Relaxed point defects in NaGaSi2O6 (C2/c)

Each is one defect in a periodic cell, named by the atoms that it adds and removes. Nearby atoms may have rearranged, and its site needn't be the most stable one. Unless it was free, the lattice is the bulk crystal's, which may come from another functional.

One Na vacancy (Ga16Na15O96Si32, charge -1), relaxed in r2SCAN:
159
Lattice="11.1694 0 -5.0315 7.962 -8.6965 5.0216 -7.962 -8.6965 -5.0216" pbc="T T T"
Si 4.745 -9.467 -8.72
O 3.811 -8.809 -7.568
O 0.972 -8.648 -7.461
O -1.52 -8.009 -6.852
O 8.042 -8.008 -6.864
O 8.208 -10.785 -6.559
O 3.511 -6.395 -6.467
Si 4.816 -12.26 -6.36
Si 0.041 -7.904 -6.358
Na 2.02 -10.431 -6.291
Ga -2.778 -9.536 -6.281
Ga 6.77 -9.541 -6.291
Na 6.761 -6.096 -6.282
Si 8.749 -12.246 -6.209
Si 3.963 -7.893 -6.228
Si 8.758 -3.563 -6.212
O 5.355 -10.804 -6
O 0.582 -6.444 -6.011
O -4.037 -8.009 -5.709
O 5.524 -8.028 -5.711
O 7.807 -12.964 -5.08
O -6.528 -8.649 -5.101
O 3.024 -8.606 -5.077
O 7.812 -4.272 -5.08
O 4.96 -13.142 -4.978
O 0.176 -8.771 -4.963
O 9.744 -8.773 -4.979
O 4.977 -4.412 -4.966
O 12.028 -13.694 -4.363
O 12.026 -5.032 -4.354
O 2.458 -13.736 -4.346
O -2.328 -9.383 -4.341
O 7.242 -9.381 -4.35
O 2.461 -5.023 -4.349
O 7.418 -15.301 -4.05
O 2.632 -10.952 -4.046
O 12.194 -10.948 -4.046
O -2.143 -6.615 -4.042
O 7.417 -6.606 -4.044
O 12.204 -2.253 -4.042
Si 8.799 -9.493 -3.853
Si 4.017 -5.139 -3.858
Si 8.829 -0.771 -3.851
Si 4.014 -13.849 -3.846
Ga 1.198 -12.203 -3.754
Ga 10.769 -12.231 -3.775
Na -3.604 -11.292 -3.764
Na 5.997 -11.318 -3.775
Si -0.771 -9.488 -3.842
Ga -3.595 -7.851 -3.77
Ga 5.974 -7.854 -3.784
Na 10.768 -6.951 -3.775
Na 1.227 -6.948 -3.783
Ga 1.208 -3.506 -3.786
Ga 10.768 -3.484 -3.775
Na 6.009 -2.596 -3.777
Si 7.974 -13.849 -3.696
Si 3.169 -9.49 -3.7
Si 12.738 -9.493 -3.696
Si -1.608 -5.153 -3.693
Si 7.955 -5.145 -3.693
O 4.55 -15.311 -3.497
O -0.235 -10.949 -3.492
O 9.343 -10.948 -3.503
O -5.012 -6.604 -3.489
O 4.557 -6.597 -3.488
O 9.333 -2.253 -3.506
O -0.056 -13.719 -3.19
O 9.51 -13.694 -3.185
O -4.857 -9.371 -3.189
O 4.725 -9.387 -3.194
O -0.053 -5.039 -3.193
O 9.511 -5.031 -3.196
O -2.572 -13.11 -2.574
O 7.006 -13.142 -2.57
O 2.225 -8.783 -2.563
O 11.793 -8.773 -2.571
O -2.555 -4.446 -2.562
O 7.01 -4.431 -2.565
O 4.159 -12.968 -2.463
O 13.732 -12.963 -2.468
O -0.623 -8.613 -2.456
O 8.945 -8.611 -2.468
O 4.162 -4.266 -2.465
O 13.726 -4.271 -2.469
O 1.656 -12.364 -1.83
O 11.235 -12.347 -1.834
O 6.439 -8.019 -1.843
O 16.013 -8.028 -1.839
O 1.658 -3.661 -1.839
O 11.222 -3.67 -1.838
O 16.18 -10.805 -1.551
O 1.824 -15.14 -1.529
O 6.617 -10.8 -1.539
O 1.84 -6.443 -1.531
O 11.399 -6.439 -1.538
O 6.615 -2.092 -1.529
Na 5.184 -14.791 -1.259
Ga 9.998 -13.925 -1.306
Si 3.209 -12.261 -1.331
Si 12.788 -12.246 -1.34
Na 9.971 -10.449 -1.268
Ga 5.184 -9.554 -1.259
Ga 14.767 -9.54 -1.259
Si -1.573 -7.899 -1.333
Si 7.994 -7.906 -1.34
Na 5.184 -6.091 -1.259
Na 14.776 -6.096 -1.266
Ga 0.406 -5.193 -1.26
Ga 9.962 -5.193 -1.258
Si 3.215 -3.553 -1.341
Si 2.364 -16.601 -1.182
Ga 0.37 -13.925 -1.212
Si 7.159 -12.262 -1.188
Na 0.397 -10.449 -1.249
Si 2.374 -7.906 -1.178
Si 11.941 -7.898 -1.185
Si 7.153 -3.553 -1.177
Na 0.386 -1.734 -1.248
O -1.105 -15.092 -1.072
O 3.75 -10.799 -0.98
O 13.328 -10.784 -0.991
O -1.032 -6.439 -0.982
O 8.527 -6.443 -0.988
O 3.752 -2.092 -0.99
O 8.712 -12.364 -0.688
O -0.867 -12.347 -0.685
O 3.928 -8.018 -0.676
O 13.495 -8.008 -0.686
O -0.855 -3.669 -0.681
O 8.709 -3.661 -0.679
O 6.209 -12.968 -0.054
O 10.992 -8.614 -0.062
O 6.207 -4.266 -0.052
O 8.142 -8.783 0.045
O 17.724 -8.812 0.016
O 1.423 -8.611 -0.05
O 3.357 -4.43 0.046
O 3.362 -13.141 0.052
O 5.642 -9.387 0.676
O 15.224 -9.372 0.671
O 10.603 -10.949 0.975
O 5.811 -6.597 0.971
Si 2.394 -13.848 1.179
Si 7.198 -9.49 1.182
Si 2.413 -5.145 1.175
Na 4.371 -11.317 1.256
Si 11.139 -9.488 1.324
Ga 4.393 -7.854 1.266
Ga 13.963 -7.851 1.252
Na 9.14 -6.948 1.264
Si 6.35 -5.139 1.34
O 7.736 -10.952 1.528
O 2.951 -6.606 1.526
O 3.125 -9.38 1.832
O 12.696 -9.382 1.823
O 10.191 -8.771 2.445
O 7.344 -8.606 2.559
Si 6.405 -7.893 3.709
